Relaxed point defects in Pb15TiO17 (Pmm2)

Each is one defect in a periodic cell, named by the atoms that it adds and removes. Nearby atoms may have rearranged, and its site needn't be the most stable one. Unless it was free, the lattice is the bulk crystal's, which may come from another functional.

One Ti vacancy (O68Pb60Ti3, charge -4), loosely relaxed in r2SCAN+rVV10:
131
Lattice="-7.6471 0 4.8947 7.6471 0 4.8947 0 32.8836 0" pbc="T T T"
Pb -0.001 -0.002 0.028
Pb 0 4.14 0.031
Pb 0 8.294 0.038
Pb 0.001 24.589 0.037
Pb 0 28.742 0.03
Pb 0.001 12.465 0.075
Pb 0.002 20.42 0.074
O 0.015 16.445 1.353
Pb -1.824 14.63 2.442
Pb 1.823 14.635 2.442
Pb -1.823 18.249 2.433
Pb 1.827 18.25 2.435
Pb -1.91 2.074 2.549
Pb 1.909 2.073 2.549
Pb -1.968 22.477 2.546
Pb -1.909 30.807 2.548
Pb 1.91 30.808 2.546
Pb -1.9 6.235 2.562
Pb 1.899 6.237 2.559
Pb -1.97 10.407 2.552
Pb 1.97 10.411 2.557
Pb 1.972 22.472 2.552
Pb -1.9 26.647 2.559
Pb 1.901 26.645 2.56
O -1.911 -0.002 3.65
O 0.001 18.629 3.639
O -2.01 20.559 3.647
O 1.911 -0.002 3.65
O -1.903 4.093 3.658
O 1.902 4.093 3.655
O -1.92 8.213 3.67
O 1.921 8.216 3.67
O -2.01 12.325 3.654
O 2.007 12.324 3.67
O 0 14.257 3.653
O -2.036 16.444 3.709
O 2.04 16.445 3.709
O 2.01 20.56 3.666
O -0.001 22.585 3.75
O -1.919 24.669 3.668
O 1.921 24.666 3.668
O -1.902 28.788 3.657
O 1.903 28.788 3.655
O -3.819 2.046 3.819
O -0.001 2.04 3.816
O 3.818 2.046 3.817
O -3.82 6.134 3.808
O 3.818 6.135 3.806
O -0.002 10.297 3.754
O -3.82 26.747 3.805
O 3.819 26.746 3.805
O -3.818 30.834 3.819
O 0 30.839 3.815
O 3.817 30.834 3.817
O 0 6.162 3.853
O -3.867 10.249 3.858
O 3.868 10.25 3.862
O -3.846 14.565 3.905
O 3.852 14.566 3.909
O -3.85 18.321 3.902
O 3.856 18.32 3.907
O -3.865 22.634 3.853
O 3.868 22.633 3.86
O 0 26.719 3.851
O -5.681 16.442 4.036
O 5.687 16.442 4.038
Ti -3.732 16.442 4.505
Ti 3.737 16.442 4.508
Pb -3.818 -0.002 4.922
Pb -0.001 -0.002 4.92
Pb 3.818 -0.002 4.92
Pb -3.82 4.147 4.923
Pb 0 4.145 4.931
Pb 3.818 4.147 4.921
Pb -3.839 8.298 4.939
Pb 3.837 8.297 4.942
Pb -0.001 8.357 4.918
Pb -0.004 12.482 4.864
Pb -3.867 12.564 4.923
Pb 3.868 12.566 4.928
Pb -3.863 20.322 4.92
Pb 3.867 20.319 4.928
Pb -0.004 20.399 4.854
Pb 0 24.524 4.915
Pb -3.838 24.584 4.936
Pb 3.837 24.585 4.939
Pb -3.82 28.734 4.923
Pb 0.001 28.735 4.931
Pb 3.818 28.734 4.921
O -3.468 16.443 6.264
O 3.473 16.442 6.266
O 0.003 16.439 7.16
Pb -1.8 14.725 7.321
Pb 1.804 14.724 7.319
Pb -1.803 18.167 7.327
Pb 1.808 18.167 7.325
Pb -1.914 2.071 7.444
Pb 1.915 2.07 7.443
Pb -1.909 6.217 7.441
Pb 1.91 6.217 7.443
Pb -1.909 26.665 7.441
Pb 1.909 26.666 7.441
Pb -1.915 30.81 7.444
Pb 1.915 30.811 7.446
Pb -1.909 10.412 7.457
Pb 1.908 10.411 7.458
Pb -1.908 22.472 7.458
Pb 1.908 22.472 7.458
O -1.916 -0.002 8.551
O 1.916 -0.002 8.554
O -1.914 4.086 8.555
O 1.914 4.084 8.555
O -1.904 8.176 8.557
O 1.903 8.177 8.555
O -1.877 12.345 8.564
O 1.877 12.343 8.563
O -1.876 20.539 8.564
O 1.879 20.54 8.562
O -1.902 24.706 8.556
O 1.903 24.705 8.553
O -1.914 28.795 8.554
O 1.915 28.796 8.555
O 0 2.04 8.708
O -0.001 6.127 8.716
O -0.001 10.241 8.713
O 0 22.641 8.713
O 0 26.755 8.715
O -0.001 30.841 8.708
O 0.004 14.502 8.964
O 0.004 18.383 8.96
Ti 0.004 16.441 9.354

One Ti vacancy (O68Pb60Ti3, charge -3, atomic moments summing to 0.9 μB), loosely relaxed in r2SCAN+rVV10:
131
Lattice="-7.6471 0 4.8947 7.6471 0 4.8947 0 32.8836 0" pbc="T T T"
Pb -0.001 0 0.024
Pb 0 4.148 0.027
Pb 0 8.306 0.029
Pb 0 24.577 0.027
Pb -0.001 28.734 0.029
Pb 0.001 12.464 0.064
Pb 0.001 20.419 0.064
O 0.014 16.445 1.364
Pb -1.827 14.627 2.445
Pb 1.828 14.63 2.446
Pb -1.827 18.253 2.44
Pb 1.829 18.252 2.442
Pb -1.91 2.078 2.553
Pb 1.908 2.077 2.551
Pb -1.9 6.246 2.566
Pb 1.901 6.247 2.564
Pb -1.964 10.419 2.557
Pb 1.967 10.424 2.565
Pb -1.965 22.465 2.555
Pb 1.967 22.459 2.565
Pb -1.9 26.636 2.565
Pb 1.901 26.635 2.564
Pb -1.909 30.804 2.551
Pb 1.908 30.804 2.55
O -1.91 -0.002 3.647
O 1.911 -0.002 3.647
O 1.902 4.115 3.65
O 0.001 14.267 3.634
O 0.001 18.616 3.627
O -1.902 4.116 3.653
O -1.918 8.255 3.665
O 1.92 8.257 3.664
O -2.012 12.361 3.656
O 2.01 12.361 3.674
O -2.044 16.442 3.712
O 2.048 16.442 3.713
O -2.013 20.523 3.652
O 2.011 20.522 3.67
O -1.919 24.628 3.663
O 1.919 24.625 3.663
O -1.902 28.766 3.653
O 1.902 28.767 3.65
O -3.818 2.057 3.825
O -0.001 2.052 3.823
O 3.817 2.056 3.823
O -3.821 6.167 3.814
O 3.819 6.166 3.813
O -0.002 10.348 3.771
O -0.002 22.535 3.767
O -3.821 26.716 3.812
O 3.819 26.715 3.812
O -3.818 30.823 3.825
O -0.001 30.829 3.823
O 3.817 30.824 3.823
O 0.001 6.195 3.86
O -3.868 10.291 3.862
O 3.87 10.294 3.869
O -3.863 14.571 3.892
O 3.87 14.573 3.895
O -3.864 18.312 3.891
O 3.872 18.311 3.895
O -3.869 22.592 3.859
O 3.869 22.589 3.868
O 0.001 26.687 3.859
O -5.689 16.442 4.044
O 5.697 16.442 4.047
Ti -3.735 16.442 4.508
Ti 3.741 16.442 4.509
Pb -3.819 -0.001 4.92
Pb 0 0 4.919
Pb 3.818 -0.001 4.921
Pb -3.82 4.155 4.921
Pb 0.001 4.153 4.929
Pb 3.819 4.154 4.919
Pb -3.839 8.309 4.935
Pb 3.839 8.308 4.937
Pb 0 8.367 4.92
Pb -3.866 12.549 4.919
Pb -0.004 12.504 4.861
Pb 3.869 12.553 4.925
Pb -3.864 20.335 4.917
Pb 3.867 20.331 4.925
Pb -0.004 20.378 4.854
Pb -0.001 24.514 4.917
Pb -3.839 24.574 4.932
Pb 3.837 24.573 4.934
Pb -3.821 28.726 4.922
Pb 0 28.728 4.93
Pb 3.818 28.727 4.92
O -3.464 16.441 6.269
O 3.471 16.441 6.269
O 0.003 16.44 7.103
Pb -1.915 2.076 7.446
Pb 1.916 2.075 7.448
Pb -1.91 6.227 7.441
Pb 1.91 6.227 7.442
Pb -1.825 14.706 7.352
Pb 1.832 14.705 7.35
Pb -1.826 18.182 7.355
Pb 1.832 18.183 7.353
Pb -1.911 26.655 7.441
Pb 1.91 26.655 7.441
Pb -1.915 30.807 7.446
Pb 1.915 30.808 7.447
Pb -1.91 10.419 7.458
Pb 1.91 10.417 7.454
Pb -1.91 22.465 7.458
Pb 1.909 22.466 7.453
O -1.917 -0.001 8.547
O 1.917 -0.001 8.549
O -1.914 4.108 8.548
O 1.915 4.108 8.549
O -1.904 8.216 8.544
O 1.904 8.217 8.543
O 1.882 12.385 8.55
O 1.882 20.498 8.549
O -1.905 24.666 8.544
O 1.903 24.665 8.542
O -1.915 28.774 8.549
O 1.914 28.775 8.549
O -1.881 12.388 8.551
O -1.881 20.495 8.551
O -0.001 2.053 8.712
O 0 6.159 8.719
O 0 10.283 8.712
O 0 22.599 8.712
O -0.001 26.725 8.718
O -0.001 30.83 8.713
O 0.004 14.522 8.944
O 0.004 18.362 8.941
Ti 0.005 16.441 9.377

One interstitial Ti atom (O68Pb60Ti5, charge +4), relaxed in r2SCAN+rVV10:
133
Lattice="-7.6471 0 4.8947 7.6471 0 4.8947 0 32.8836 0" pbc="T T T"
Pb -0.01 28.783 0.038
Pb 0.002 4.057 0.109
Pb 0.001 8.176 0.14
Pb 0.017 12.289 0.147
Pb -0.011 32.853 0.075
O 0.147 16.465 1.451
Pb -1.887 14.884 1.639
Pb -1.899 18.713 2.255
Pb 1.995 18.565 2.376
Pb 1.938 14.383 2.538
Pb -1.913 22.678 2.511
Pb 1.922 22.676 2.497
Pb -1.915 26.755 2.543
Pb 1.906 26.757 2.536
Pb -1.919 2.015 2.606
Pb 1.909 2.017 2.601
Pb -1.915 6.046 2.622
Pb -1.916 10.137 2.632
Pb -1.919 30.833 2.567
Pb 1.906 30.833 2.566
Pb 1.891 6.118 2.653
Pb 1.862 10.23 2.702
O -1.903 16.532 3.296
O -0.375 14.548 3.507
O -3.449 14.555 3.471
O -3.847 18.412 3.615
O 0.024 18.402 3.645
O -1.91 20.518 3.618
O 1.949 20.481 3.558
O -1.914 24.624 3.643
O 1.923 24.632 3.634
O -1.919 -0.001 3.697
O 5.729 0.004 3.685
O -5.742 4.129 3.715
O 1.905 4.128 3.716
O 5.728 4.149 3.745
O -1.914 8.229 3.685
O -5.737 12.444 3.743
O 1.914 12.448 3.748
O -1.919 28.761 3.659
O 1.905 28.761 3.656
O -5.749 32.88 3.694
O 1.911 32.879 3.695
O -1.918 4.093 3.758
O -5.671 8.295 3.81
O 1.833 8.296 3.822
O 5.73 8.283 3.774
O 5.734 12.399 3.833
O -5.714 16.361 3.822
O 3.755 18.218 3.841
O -3.848 22.56 3.769
O 0.02 22.562 3.772
O 3.841 22.561 3.783
O -3.829 26.694 3.818
O -0.003 26.694 3.818
O 3.825 26.706 3.804
O -3.832 30.824 3.845
O -0.007 30.824 3.845
O 3.819 30.824 3.844
O -3.841 2.055 3.878
O 0.002 2.053 3.879
O 3.819 2.07 3.887
O -3.813 6.17 3.924
O -0.024 6.17 3.933
O 3.795 6.226 3.915
O 3.786 10.33 3.931
O 1.885 16.352 3.86
Ti -3.85 16.564 3.884
Ti 0.017 16.553 3.942
O -3.699 10.432 3.96
O -0.14 10.45 3.967
O 3.795 14.619 4.032
O 5.734 16.461 4.227
Ti 3.746 16.472 4.595
Ti -1.938 14.819 4.714
Pb -3.843 20.59 4.832
Pb 0.013 20.595 4.84
Pb 3.818 20.607 4.855
Pb -3.835 24.699 4.908
Pb 0.006 24.7 4.91
Pb 3.838 24.712 4.895
Pb 7.626 24.71 4.894
Pb -3.833 28.783 4.936
Pb -0.005 28.783 4.936
Pb 3.82 28.783 4.932
Pb -3.839 4.03 5.015
Pb 0.002 4.028 5.017
Pb 3.809 4.057 5.004
Pb -3.792 8.105 5.049
Pb 3.813 8.177 5.038
Pb 3.805 12.29 5.048
Pb -0.005 32.85 4.973
Pb -3.835 32.851 4.972
Pb 3.82 32.853 4.97
Pb -0.048 8.104 5.056
O -1.944 13.032 5.1
Pb 0.215 12.186 5.235
Pb -4.067 12.145 5.251
O -3.296 16.059 5.527
O -0.56 16.063 5.57
O 3.694 16.474 6.372
Pb 1.816 18.58 7.248
Pb 1.888 14.369 7.415
Pb -1.917 22.644 7.391
Pb 1.897 22.68 7.388
Pb -1.916 26.766 7.414
Pb 1.909 26.757 7.431
Pb -1.919 2.033 7.504
Pb 1.901 2.017 7.495
Pb 1.919 6.116 7.542
Pb -1.918 18.365 7.451
Pb -1.918 30.835 7.457
Pb 1.904 30.833 7.46
Pb -1.919 6.133 7.553
Pb 1.946 10.229 7.583
Pb -1.918 10.253 7.573
Pb -1.915 14.435 7.691
O 1.869 20.484 8.442
O -1.916 20.391 8.494
O -1.916 24.63 8.483
O 1.895 24.632 8.529
O -1.918 28.767 8.546
O 1.905 28.761 8.55
O 0.064 18.225 8.719
O -0.027 22.562 8.672
O -0.011 26.705 8.698
O -0.009 30.824 8.738
O -0.01 2.069 8.781
O 0.015 6.225 8.808
O 0.029 10.33 8.82
O 0.03 14.617 8.907
Ti 0.081 16.473 9.466
Pb 0.002 20.607 9.743

One interstitial Ti atom (O68Pb60Ti5, charge +3, atomic moments summing to 0.9 μB), loosely relaxed in r2SCAN+rVV10:
133
Lattice="-7.6471 0 4.8947 7.6471 0 4.8947 0 32.8836 0" pbc="T T T"
Pb -0.009 28.767 0.027
Pb 0.006 4.077 0.116
Pb 0.064 12.328 0.14
Pb -0.006 32.857 0.071
Pb -0.002 8.212 0.163
O -0.015 16.489 1.326
Pb -1.906 14.891 1.78
Pb -1.904 18.64 2.313
Pb 1.941 18.497 2.404
Pb 1.911 14.429 2.525
Pb -1.921 22.63 2.509
Pb 1.912 22.63 2.486
Pb -1.917 26.726 2.535
Pb 1.907 26.731 2.527
Pb -1.914 2.033 2.609
Pb 1.91 2.038 2.604
Pb -1.924 6.085 2.627
Pb -1.918 30.83 2.564
Pb 1.907 30.827 2.567
Pb 1.901 6.152 2.657
Pb -1.918 10.2 2.652
Pb 1.9 10.253 2.651
O -1.908 16.49 3.483
O -3.605 14.594 3.568
O -0.21 14.637 3.57
O -1.924 20.507 3.624
O 1.933 20.451 3.554
O -1.92 24.598 3.634
O 1.916 24.61 3.616
O -1.917 28.747 3.643
O 1.907 28.748 3.648
O -5.746 -0.003 3.683
O -1.914 0.002 3.693
O 1.913 -0.001 3.687
O 5.731 0.006 3.682
O -5.734 4.146 3.725
O 1.906 4.146 3.721
O 5.738 4.155 3.746
O -1.925 8.271 3.676
O 1.918 12.441 3.675
O -3.846 18.377 3.657
O -0.004 18.389 3.7
O -1.915 4.108 3.753
O -5.666 8.301 3.85
O 1.861 8.295 3.804
O 5.736 8.3 3.771
O -5.762 16.403 3.815
O 3.795 18.243 3.804
O -3.861 22.537 3.772
O 0.015 22.541 3.771
O 3.826 22.537 3.776
O -3.831 26.676 3.813
O -0.005 26.676 3.812
O 3.821 26.684 3.806
O -3.83 30.819 3.842
O -0.006 30.819 3.843
O 3.821 30.819 3.843
O -3.836 2.062 3.882
O 0.005 2.065 3.889
O 3.821 2.078 3.888
O -0.029 6.197 3.926
O 3.813 6.232 3.925
O 3.787 10.333 3.936
O -0.088 10.406 3.945
O 5.727 12.373 3.906
O 1.906 16.416 3.892
O -3.8 6.194 3.961
O -3.706 10.474 3.991
O 3.776 14.595 4.039
O 5.705 16.413 4.023
Ti -3.892 16.518 4.035
Ti 0.02 16.533 4.16
Ti 3.778 16.472 4.541
O -1.826 12.976 4.795
Ti -1.859 14.898 4.841
Pb -3.863 20.552 4.837
Pb 0.007 20.564 4.847
Pb 3.825 20.551 4.833
Pb -3.841 24.666 4.905
Pb 0.002 24.667 4.905
Pb 3.826 24.67 4.893
Pb 7.628 24.67 4.891
Pb -3.829 28.766 4.925
Pb -0.006 28.767 4.924
Pb 3.821 28.767 4.924
Pb -3.83 4.052 5.024
Pb 0.004 4.061 5.019
Pb 3.813 4.081 5.007
Pb -0.029 8.156 5.042
Pb 3.817 8.201 5.047
Pb -3.833 32.856 4.964
Pb 0 32.855 4.97
Pb 3.821 32.859 4.966
Pb -3.777 8.163 5.073
Pb -3.995 12.349 5.126
Pb 3.759 12.305 5.058
Pb 0.217 12.188 5.197
O -3.342 16.1 5.684
O -0.458 16.115 5.843
O 3.822 16.49 6.318
Pb 1.844 18.518 7.248
Pb -1.945 18.366 7.334
Pb 1.866 14.417 7.352
Pb -1.922 22.609 7.382
Pb 1.893 22.637 7.379
Pb -1.918 26.733 7.415
Pb 1.904 26.732 7.428
Pb -1.913 2.05 7.507
Pb 1.906 2.039 7.5
Pb -1.917 30.83 7.454
Pb 1.905 30.827 7.456
Pb -1.904 6.16 7.558
Pb 1.929 6.161 7.571
Pb -1.91 10.287 7.582
Pb 1.957 10.25 7.587
Pb -1.959 14.347 7.671
O -1.927 20.41 8.447
O 1.868 20.446 8.428
O 1.887 12.454 8.539
O -1.919 24.606 8.491
O 1.892 24.611 8.513
O 1.907 28.75 8.542
O -1.918 28.752 8.534
O -0.004 18.245 8.641
O -0.022 22.531 8.669
O -0.013 26.685 8.702
O -0.009 30.818 8.735
O -0.003 2.076 8.787
O 0.017 6.241 8.835
O 0.038 10.338 8.837
O -0.004 14.581 8.835
Ti -0.005 16.465 9.354
Pb -0.021 20.539 9.715
